Relaxed point defects in Li2La2Ge3 (Cmcm)

Each is one defect in a periodic cell, named by the atoms that it adds and removes. Nearby atoms may have rearranged, and its site needn't be the most stable one. Unless it was free, the lattice is the bulk crystal's, which may come from another functional.

One interstitial H atom (Ge12HLa8Li8), relaxed in r2SCAN with the lattice free:
29
Lattice="9.0543 -0.0001 0 -13.5814 0.0002 -7.1354 -6.7908 9.5058 -7.1353" pbc="T T T"
Ge -11.314 8.374 -11.31
Ge -6.788 8.366 -11.149
Li -6.786 5.898 -10.253
Li -11.314 6.045 -10.167
La -6.788 3.033 -8.917
La -11.312 3.059 -8.917
Ge -9.035 5.28 -8.917
Ge -4.538 5.277 -8.917
H -11.315 7.601 -8.917
La -9.147 8.449 -8.917
La -4.427 8.449 -8.917
Ge -13.575 1.144 -7.66
Li -2.26 6.045 -7.667
Ge -9.052 1.141 -7.639
Li -6.786 5.898 -7.581
Li -9.047 3.59 -6.689
Li -4.526 3.586 -6.685
Ge 2.267 8.366 -6.685
Ge -2.26 8.374 -6.524
La -2.259 0.987 -5.351
Ge -2.26 4.185 -5.357
La -6.787 0.987 -5.347
Ge -6.787 4.185 -5.341
La -4.523 6.456 -5.349
La 0.004 6.456 -5.349
Li -4.52 3.59 -4.009
Li 0.001 3.586 -4.013
Ge -4.525 1.141 -3.059
Ge 0.007 1.144 -3.039
